Relaxed structures: P6/mmm SrPd5(10-10) on R-3m KHoS2(10-14)

6 cells of SrPd5(10-10) on 4 of KHoS2(10-14), with [0001] along [20-2-1]; the film is strained by −1.0% and −1.9% in the plane and +1.8% along its normal. The learned potential PET-MAD placed the film on the substrate, for up to three pairs of terminations. DFT then relaxed up to 6 Å on each side of the interface, with the rest of the substrate held and the rest of the film rigid, and the same atoms of each slab alone.

The interface (28 Ho, 28 K, 90 Pd, 56 S and 18 Sr atoms), relaxed in r2SCAN+rVV10:
220
Lattice="0 8.6145 0 -15.9982 0 0 0 0 46.08" pbc="T T F"
K -15.992 6.004 6.813
K -11.993 6.004 6.813
K -7.993 6.004 6.813
K -3.994 6.004 6.813
S -13.996 8.479 6.809
S -9.996 8.479 6.809
S -5.997 8.479 6.809
S -1.997 8.479 6.809
Ho -11.998 1.606 7.196
Ho -7.999 1.606 7.196
Ho -3.999 1.606 7.196
Ho 0 1.606 7.196
S -13.997 3.525 7.163
S -9.997 3.525 7.163
S -5.998 3.525 7.163
S -1.998 3.525 7.163
S -11.998 1.724 9.844
S -7.998 1.724 9.844
S -3.999 1.724 9.844
S 0.001 1.724 9.844
Ho -13.999 3.644 9.913
Ho -9.999 3.644 9.913
Ho -6 3.644 9.913
Ho -2 3.644 9.913
K -13.996 7.886 9.916
K -9.997 7.886 9.916
K -5.997 7.886 9.916
K -1.998 7.886 9.916
S -11.999 5.494 10.092
S -7.999 5.494 10.092
S -4 5.494 10.092
S 0 5.494 10.092
S -13.998 3.63 12.693
S -9.999 3.63 12.693
S -5.999 3.63 12.693
S -2 3.63 12.693
K -11.999 1.187 12.877
K -7.999 1.187 12.877
K -4 1.187 12.877
K 0 1.187 12.877
Ho -11.999 5.494 12.877
Ho -7.999 5.494 12.877
Ho -4 5.494 12.877
Ho 0 5.494 12.877
S -13.998 7.358 13.06
S -9.999 7.358 13.06
S -5.999 7.358 13.06
S -2 7.358 13.06
S -11.999 5.487 15.617
S -7.999 5.487 15.617
S -4 5.487 15.617
S 0 5.487 15.617
K -13.998 3.044 15.8
K -9.999 3.044 15.8
K -5.999 3.044 15.8
K -2 3.044 15.8
Ho -13.998 7.351 15.8
Ho -9.999 7.351 15.8
Ho -5.999 7.351 15.8
Ho -2 7.351 15.8
S -11.999 0.601 15.984
S -7.999 0.601 15.984
S -4 0.601 15.984
S 0 0.601 15.984
S -13.998 7.344 18.54
S -9.999 7.344 18.54
S -5.999 7.344 18.54
S -2 7.344 18.54
Ho -11.999 0.593 18.724
Ho -7.999 0.593 18.724
Ho -4 0.593 18.724
Ho 0 0.593 18.724
K -11.999 4.901 18.724
K -7.999 4.901 18.724
K -4 4.901 18.724
K 0 4.901 18.724
S -13.998 2.458 18.908
S -9.999 2.458 18.908
S -5.999 2.458 18.908
S -2 2.458 18.908
S -15.991 0.578 21.43
S -11.999 0.584 21.43
S -8.007 0.578 21.461
S -3.994 0.575 21.463
Ho -1.997 2.437 21.65
Ho -13.997 2.468 21.63
K -5.995 6.741 21.605
Ho -9.996 2.446 21.651
Ho -5.998 2.443 21.65
K -9.982 6.75 21.667
K -2.02 6.743 21.684
K -13.996 6.754 21.669
S -11.994 4.33 21.835
S -0.002 4.329 21.84
S -8.015 4.29 21.915
S -3.978 4.273 21.926
S -6.038 2.345 24.329
S -13.99 2.431 24.305
K -15.879 0.004 24.413
K -12.096 0.019 24.407
S -1.947 2.34 24.403
S -10.025 2.381 24.416
S -5.938 6.013 24.539
Ho -15.945 4.261 24.572
Ho -12.039 4.27 24.565
K -3.94 8.542 24.631
K -8.064 8.568 24.621
Ho -8.021 4.243 24.709
Ho -3.958 4.163 24.729
S -10.018 6.096 24.77
S -1.981 6.056 24.798
S -13.992 6.147 25.004
Pd -11.196 2.232 26.544
Pd -0.805 2.234 26.547
Pd -5.853 2.238 26.644
Pd -11.402 6.618 26.622
Pd -0.613 6.623 26.643
Pd -6.205 6.651 26.706
Pd -9.929 4.471 27.259
Pd -2.084 4.472 27.269
Pd -9.977 0.076 27.498
Pd -2.034 0.088 27.498
Pd -15.418 4.317 27.488
Pd -12.594 4.311 27.483
Pd -7.288 4.369 27.497
Pd -4.727 4.541 27.485
Pd -14.001 6.561 27.51
Pd -4.718 0.038 27.646
Pd -15.397 0.208 27.58
Pd -12.612 0.212 27.573
Pd -7.291 0.199 27.661
Pd -3.386 2.302 27.992
Pd -8.734 2.301 28.15
Pd -8.618 6.566 28.199
Pd -14.01 2.283 28.339
Pd -3.285 6.569 28.339
Sr -11.387 6.556 29.746
Sr -11.312 2.272 29.816
Sr -5.993 2.277 29.842
Sr -0.742 2.274 29.791
Pd -3.291 4.331 29.79
Pd -8.734 4.406 29.797
Pd -14.001 4.541 29.784
Sr -0.58 6.557 29.77
Pd -13.999 8.608 29.816
Pd -8.721 0.132 29.855
Pd -3.302 0.203 29.851
Sr -6.006 6.575 29.888
Pd -14.019 2.273 31.313
Pd -3.306 6.561 31.317
Pd -8.66 2.275 31.423
Pd -8.699 6.562 31.38
Pd -3.345 2.273 31.483
Pd -13.994 6.567 31.489
Pd -15.336 0.111 32.187
Pd -12.671 0.112 32.184
Pd -10.003 0.111 32.187
Pd -7.338 0.112 32.184
Pd -4.671 0.111 32.187
Pd -2.005 0.112 32.184
Pd -15.336 4.418 32.187
Pd -12.671 4.419 32.184
Pd -10.003 4.418 32.187
Pd -7.338 4.419 32.184
Pd -4.671 4.418 32.187
Pd -2.005 4.419 32.184
Pd -11.339 2.266 32.977
Pd -6.006 2.266 32.977
Pd -0.674 2.266 32.977
Pd -11.339 6.573 32.977
Pd -6.006 6.573 32.977
Pd -0.674 6.573 32.977
Pd -11.336 0.112 34.541
Pd -6.004 0.112 34.541
Pd -0.671 0.112 34.541
Sr -14.005 2.274 34.533
Sr -8.673 2.274 34.533
Sr -3.34 2.274 34.533
Pd -11.336 4.42 34.541
Pd -6.004 4.42 34.541
Pd -0.671 4.42 34.541
Sr -14.005 6.582 34.533
Sr -8.673 6.582 34.533
Sr -3.34 6.582 34.533
Pd -11.339 2.266 36.083
Pd -6.006 2.266 36.083
Pd -0.673 2.266 36.083
Pd -11.339 6.573 36.083
Pd -6.006 6.573 36.083
Pd -0.673 6.573 36.083
Pd -15.338 0.112 36.91
Pd -12.671 0.112 36.906
Pd -10.006 0.112 36.91
Pd -7.338 0.112 36.906
Pd -4.673 0.112 36.91
Pd -2.005 0.112 36.906
Pd -15.338 4.42 36.91
Pd -12.671 4.419 36.906
Pd -10.006 4.42 36.91
Pd -7.338 4.419 36.906
Pd -4.673 4.42 36.91
Pd -2.005 4.419 36.906
Pd -14.005 2.266 37.7
Pd -8.673 2.266 37.7
Pd -3.34 2.266 37.7
Pd -14.005 6.574 37.7
Pd -8.673 6.574 37.7
Pd -3.34 6.574 37.7
Sr -11.336 2.27 39.134
Sr -6.003 2.27 39.134
Sr -0.67 2.27 39.134
Sr -11.336 6.577 39.134
Sr -6.003 6.577 39.134
Sr -0.67 6.577 39.134
Pd -14.004 0.114 39.274
Pd -8.671 0.114 39.274
Pd -3.338 0.114 39.274
Pd -14.004 4.421 39.274
Pd -8.671 4.421 39.274
Pd -3.338 4.421 39.274

The strained slab of P6/mmm SrPd5(10-10) alone (90 Pd and 18 Sr atoms), relaxed in r2SCAN+rVV10:
108
Lattice="0 8.6145 0 -15.9982 0 0 0 0 25.6" pbc="T T F"
Pd -11.333 2.254 6.617
Pd -6 2.254 6.617
Pd -0.668 2.254 6.617
Pd -11.333 6.562 6.617
Pd -6 6.562 6.617
Pd -0.668 6.562 6.617
Pd -15.347 0.101 7.252
Pd -12.652 0.101 7.251
Pd -10.014 0.101 7.252
Pd -7.32 0.101 7.251
Pd -4.681 0.101 7.252
Pd -1.987 0.101 7.251
Pd -15.347 4.408 7.252
Pd -12.652 4.408 7.251
Pd -10.014 4.408 7.252
Pd -7.32 4.408 7.251
Pd -4.681 4.408 7.252
Pd -1.987 4.408 7.251
Pd -13.999 2.254 7.909
Pd -8.667 2.254 7.909
Pd -3.334 2.254 7.909
Pd -13.999 6.562 7.909
Pd -8.667 6.562 7.909
Pd -3.334 6.562 7.909
Pd -13.999 0.101 9.577
Pd -8.666 0.101 9.577
Pd -3.334 0.101 9.577
Sr -11.333 2.258 9.588
Sr -6 2.258 9.588
Sr -0.667 2.258 9.588
Pd -13.999 4.408 9.577
Pd -8.666 4.408 9.577
Pd -3.334 4.408 9.577
Sr -11.333 6.565 9.588
Sr -6 6.565 9.588
Sr -0.667 6.565 9.588
Pd -13.999 2.255 11.162
Pd -8.667 2.255 11.162
Pd -3.334 2.255 11.162
Pd -13.999 6.562 11.162
Pd -8.667 6.562 11.162
Pd -3.334 6.562 11.162
Pd -15.331 0.1 11.941
Pd -12.665 0.102 11.938
Pd -9.998 0.1 11.941
Pd -7.332 0.102 11.938
Pd -4.665 0.1 11.941
Pd -2 0.102 11.938
Pd -15.331 4.408 11.941
Pd -12.665 4.409 11.938
Pd -9.998 4.408 11.941
Pd -7.332 4.409 11.938
Pd -4.665 4.408 11.941
Pd -2 4.409 11.938
Pd -11.334 2.256 12.732
Pd -6.001 2.256 12.732
Pd -0.668 2.256 12.732
Pd -11.334 6.563 12.732
Pd -6.001 6.563 12.732
Pd -0.668 6.563 12.732
Pd -11.331 0.102 14.295
Pd -5.998 0.102 14.295
Pd -0.666 0.102 14.295
Sr -14 2.264 14.288
Sr -8.667 2.264 14.288
Sr -3.335 2.264 14.288
Pd -11.331 4.41 14.295
Pd -5.998 4.41 14.295
Pd -0.666 4.41 14.295
Sr -14 6.572 14.288
Sr -8.667 6.572 14.288
Sr -3.335 6.572 14.288
Pd -11.334 2.256 15.838
Pd -6.001 2.256 15.838
Pd -0.668 2.256 15.838
Pd -11.334 6.563 15.838
Pd -6.001 6.563 15.838
Pd -0.668 6.563 15.838
Pd -15.333 0.102 16.665
Pd -12.665 0.102 16.661
Pd -10 0.102 16.665
Pd -7.332 0.102 16.661
Pd -4.667 0.102 16.665
Pd -2 0.102 16.661
Pd -15.333 4.41 16.665
Pd -12.665 4.409 16.661
Pd -10 4.41 16.665
Pd -7.332 4.409 16.661
Pd -4.667 4.41 16.665
Pd -2 4.409 16.661
Pd -14 2.256 17.455
Pd -8.667 2.256 17.455
Pd -3.334 2.256 17.455
Pd -14 6.563 17.455
Pd -8.667 6.563 17.455
Pd -3.334 6.563 17.455
Sr -11.33 2.26 18.889
Sr -5.997 2.26 18.889
Sr -0.665 2.26 18.889
Sr -11.33 6.567 18.889
Sr -5.997 6.567 18.889
Sr -0.665 6.567 18.889
Pd -13.998 0.104 19.029
Pd -8.666 0.104 19.029
Pd -3.333 0.104 19.029
Pd -13.998 4.411 19.029
Pd -8.666 4.411 19.029
Pd -3.333 4.411 19.029

The interface (28 Ho, 28 K, 90 Pd, 56 S and 18 Sr atoms), relaxed in r2SCAN+rVV10:
220
Lattice="0 8.6145 0 -15.9982 0 0 0 0 46.08" pbc="T T F"
K -15.992 6.004 6.556
K -11.993 6.004 6.556
K -7.993 6.004 6.556
K -3.994 6.004 6.556
S -13.996 8.479 6.552
S -9.996 8.479 6.552
S -5.997 8.479 6.552
S -1.997 8.479 6.552
Ho -11.998 1.606 6.94
Ho -7.999 1.606 6.94
Ho -3.999 1.606 6.94
Ho 0 1.606 6.94
S -13.997 3.525 6.906
S -9.997 3.525 6.906
S -5.998 3.525 6.906
S -1.998 3.525 6.906
S -11.998 1.724 9.587
S -7.998 1.724 9.587
S -3.999 1.724 9.587
S 0.001 1.724 9.587
Ho -13.999 3.644 9.657
Ho -9.999 3.644 9.657
Ho -6 3.644 9.657
Ho -2 3.644 9.657
K -13.996 7.886 9.659
K -9.997 7.886 9.659
K -5.997 7.886 9.659
K -1.998 7.886 9.659
S -11.999 5.494 9.835
S -7.999 5.494 9.835
S -4 5.494 9.835
S 0 5.494 9.835
S -13.998 3.63 12.436
S -9.999 3.63 12.436
S -5.999 3.63 12.436
S -2 3.63 12.436
K -11.999 1.187 12.62
K -7.999 1.187 12.62
K -4 1.187 12.62
K 0 1.187 12.62
Ho -11.999 5.494 12.62
Ho -7.999 5.494 12.62
Ho -4 5.494 12.62
Ho 0 5.494 12.62
S -13.998 7.358 12.804
S -9.999 7.358 12.804
S -5.999 7.358 12.804
S -2 7.358 12.804
S -11.999 5.487 15.36
S -7.999 5.487 15.36
S -4 5.487 15.36
S 0 5.487 15.36
K -13.998 3.044 15.544
K -9.999 3.044 15.544
K -5.999 3.044 15.544
K -2 3.044 15.544
Ho -13.998 7.351 15.544
Ho -9.999 7.351 15.544
Ho -5.999 7.351 15.544
Ho -2 7.351 15.544
S -11.999 0.601 15.727
S -7.999 0.601 15.727
S -4 0.601 15.727
S 0 0.601 15.727
S -13.998 7.344 18.284
S -9.999 7.344 18.284
S -5.999 7.344 18.284
S -2 7.344 18.284
Ho -11.999 0.593 18.468
Ho -7.999 0.593 18.468
Ho -4 0.593 18.468
Ho 0 0.593 18.468
K -11.999 4.901 18.468
K -7.999 4.901 18.468
K -4 4.901 18.468
K 0 4.901 18.468
S -13.998 2.458 18.651
S -9.999 2.458 18.651
S -5.999 2.458 18.651
S -2 2.458 18.651
S -11.995 0.603 21.209
S -8 0.616 21.223
S -4.004 0.603 21.21
S 0 0.581 21.196
Ho -13.988 2.438 21.38
Ho -2.011 2.438 21.381
Ho -9.986 2.481 21.426
Ho -6.013 2.481 21.427
K -13.972 6.791 21.413
K -9.982 6.761 21.388
K -6.016 6.76 21.387
K -2.027 6.79 21.415
S 0 4.364 21.477
S -12.039 4.33 21.553
S -8 4.313 21.619
S -3.96 4.328 21.557
S -14.09 2.463 24.128
S -1.906 2.462 24.13
Ho 0.001 4.377 24.071
K 0.001 0.058 24.225
S -10.079 2.503 24.202
S -5.925 2.501 24.203
K -12.088 0.047 24.261
K -8.001 0.012 24.302
K -3.912 0.046 24.262
Ho -12.09 4.379 24.252
Ho -3.911 4.374 24.259
S -10.099 6.189 24.424
S -5.902 6.187 24.422
Ho -8.002 4.41 24.458
S -14.081 6.145 24.74
S -1.918 6.141 24.743
Pd -13.414 4.861 26.785
Pd -2.606 4.863 26.788
Pd -13.427 0.454 27
Pd -2.601 0.453 27.003
Pd -8.014 4.721 27.04
Pd -8.017 0.48 27.129
Sr -10.601 2.524 27.23
Sr -5.444 2.524 27.234
Sr -0.025 2.509 27.218
Sr -0.008 6.869 27.213
Sr -10.654 6.859 27.255
Sr -5.358 6.858 27.253
Pd -13.345 2.672 28.472
Pd -2.707 2.673 28.473
Pd -13.352 6.953 28.649
Pd -8.03 2.634 28.707
Pd -8 6.923 28.658
Pd -2.657 6.953 28.652
Pd -14.677 4.779 29.339
Pd -12.009 4.773 29.288
Pd -4.017 4.785 29.294
Pd -1.35 4.768 29.339
Pd -14.674 0.512 29.412
Pd -12.02 0.514 29.375
Pd -4.01 0.503 29.375
Pd -1.355 0.522 29.415
Pd -9.35 4.801 29.445
Pd -6.676 4.785 29.441
Pd -9.348 0.453 29.477
Pd -6.682 0.469 29.477
Pd -0.022 6.937 30.243
Pd -10.676 2.644 30.279
Pd -5.332 2.644 30.281
Pd -0.007 2.655 30.276
Pd -10.736 6.933 30.292
Pd -5.314 6.934 30.29
Pd -10.709 0.487 31.796
Pd -5.32 0.486 31.796
Pd -0.015 0.484 31.784
Sr -8.011 2.644 31.828
Sr -13.346 2.655 31.756
Sr -2.675 2.651 31.758
Pd -10.722 4.79 31.788
Pd -5.309 4.791 31.788
Pd -0.015 4.801 31.774
Sr -8.018 6.943 31.808
Sr -2.67 6.947 31.791
Sr -13.367 6.951 31.792
Pd -10.681 2.642 33.369
Pd -5.348 2.642 33.369
Pd -0.016 2.642 33.369
Pd -10.681 6.949 33.369
Pd -5.348 6.949 33.369
Pd -0.016 6.949 33.369
Pd -14.679 0.488 34.161
Pd -12.012 0.487 34.164
Pd -9.347 0.488 34.161
Pd -6.679 0.487 34.164
Pd -4.014 0.488 34.161
Pd -1.347 0.487 34.164
Pd -14.679 4.796 34.161
Pd -12.012 4.794 34.164
Pd -9.347 4.796 34.161
Pd -6.679 4.794 34.164
Pd -4.014 4.796 34.161
Pd -1.347 4.794 34.164
Pd -13.349 2.642 34.937
Pd -8.017 2.642 34.937
Pd -2.684 2.642 34.937
Pd -13.349 6.949 34.937
Pd -8.017 6.949 34.937
Pd -2.684 6.949 34.937
Pd -13.345 0.488 36.509
Pd -8.012 0.488 36.509
Pd -2.679 0.488 36.509
Sr -10.682 2.646 36.524
Sr -5.35 2.646 36.524
Sr -0.017 2.646 36.524
Pd -13.345 4.795 36.509
Pd -8.012 4.795 36.509
Pd -2.679 4.795 36.509
Sr -10.682 6.954 36.524
Sr -5.35 6.954 36.524
Sr -0.017 6.954 36.524
Pd -13.346 2.641 38.188
Pd -8.013 2.641 38.188
Pd -2.68 2.641 38.188
Pd -13.346 6.949 38.188
Pd -8.013 6.949 38.188
Pd -2.68 6.949 38.188
Pd -14.695 0.487 38.849
Pd -9.362 0.487 38.849
Pd -4.029 0.487 38.849
Pd -14.695 4.794 38.849
Pd -9.362 4.794 38.849
Pd -4.029 4.794 38.849
Pd -11.997 0.487 38.851
Pd -6.664 0.487 38.851
Pd -1.331 0.487 38.851
Pd -11.997 4.795 38.851
Pd -6.664 4.795 38.851
Pd -1.331 4.795 38.851
Pd -10.681 2.64 39.526
Pd -5.348 2.64 39.526
Pd -0.015 2.64 39.526
Pd -10.681 6.947 39.526
Pd -5.348 6.947 39.526
Pd -0.015 6.947 39.526

The strained slab of P6/mmm SrPd5(10-10) alone (90 Pd and 18 Sr atoms), relaxed in r2SCAN+rVV10:
108
Lattice="0 8.6145 0 -15.9982 0 0 0 0 25.6" pbc="T T F"
Pd -13.35 0.504 6.533
Pd -8.018 0.504 6.533
Pd -2.685 0.504 6.533
Pd -13.35 4.811 6.533
Pd -8.018 4.811 6.533
Pd -2.685 4.811 6.533
Sr -10.683 2.659 6.706
Sr -5.35 2.659 6.706
Sr -0.018 2.659 6.706
Sr -10.683 6.966 6.706
Sr -5.35 6.966 6.706
Sr -0.018 6.966 6.706
Pd -13.35 2.658 8.125
Pd -8.017 2.658 8.125
Pd -2.684 2.658 8.125
Pd -13.35 6.965 8.125
Pd -8.017 6.965 8.125
Pd -2.684 6.965 8.125
Pd -14.681 0.504 8.914
Pd -12.018 0.504 8.912
Pd -9.348 0.504 8.914
Pd -6.685 0.504 8.912
Pd -4.015 0.504 8.914
Pd -1.352 0.504 8.912
Pd -14.681 4.811 8.914
Pd -12.018 4.811 8.912
Pd -9.348 4.811 8.914
Pd -6.685 4.811 8.912
Pd -4.015 4.811 8.914
Pd -1.352 4.811 8.912
Pd -10.684 2.657 9.764
Pd -5.351 2.657 9.764
Pd -0.019 2.657 9.764
Pd -10.684 6.965 9.764
Pd -5.351 6.965 9.764
Pd -0.019 6.965 9.764
Pd -10.684 0.503 11.291
Pd -5.351 0.503 11.291
Pd -0.019 0.503 11.291
Sr -13.351 2.659 11.299
Sr -8.018 2.659 11.299
Sr -2.685 2.659 11.299
Pd -10.684 4.811 11.291
Pd -5.351 4.811 11.291
Pd -0.019 4.811 11.291
Sr -13.351 6.966 11.299
Sr -8.018 6.966 11.299
Sr -2.685 6.966 11.299
Pd -10.685 2.657 12.868
Pd -5.352 2.657 12.868
Pd -0.02 2.657 12.868
Pd -10.685 6.964 12.868
Pd -5.352 6.964 12.868
Pd -0.02 6.964 12.868
Pd -14.683 0.504 13.66
Pd -12.016 0.502 13.663
Pd -9.351 0.504 13.66
Pd -6.683 0.502 13.663
Pd -4.018 0.504 13.66
Pd -1.351 0.502 13.663
Pd -14.683 4.811 13.66
Pd -12.016 4.809 13.663
Pd -9.351 4.811 13.66
Pd -6.683 4.809 13.663
Pd -4.018 4.811 13.66
Pd -1.351 4.809 13.663
Pd -13.353 2.657 14.436
Pd -8.02 2.657 14.436
Pd -2.688 2.657 14.436
Pd -13.353 6.964 14.436
Pd -8.02 6.964 14.436
Pd -2.688 6.964 14.436
Pd -13.348 0.503 16.008
Pd -8.016 0.503 16.008
Pd -2.683 0.503 16.008
Sr -10.686 2.661 16.024
Sr -5.354 2.661 16.024
Sr -0.021 2.661 16.024
Pd -13.348 4.811 16.008
Pd -8.016 4.811 16.008
Pd -2.683 4.811 16.008
Sr -10.686 6.969 16.024
Sr -5.354 6.969 16.024
Sr -0.021 6.969 16.024
Pd -13.35 2.656 17.687
Pd -8.017 2.656 17.687
Pd -2.684 2.656 17.687
Pd -13.35 6.964 17.687
Pd -8.017 6.964 17.687
Pd -2.684 6.964 17.687
Pd -14.699 0.502 18.348
Pd -12.001 0.502 18.35
Pd -9.366 0.502 18.348
Pd -6.668 0.502 18.35
Pd -4.033 0.502 18.348
Pd -1.335 0.502 18.35
Pd -14.699 4.809 18.348
Pd -12.001 4.81 18.35
Pd -9.366 4.809 18.348
Pd -6.668 4.81 18.35
Pd -4.033 4.809 18.348
Pd -1.335 4.81 18.35
Pd -10.685 2.655 19.025
Pd -5.352 2.655 19.025
Pd -0.019 2.655 19.025
Pd -10.685 6.963 19.025
Pd -5.352 6.963 19.025
Pd -0.019 6.963 19.025
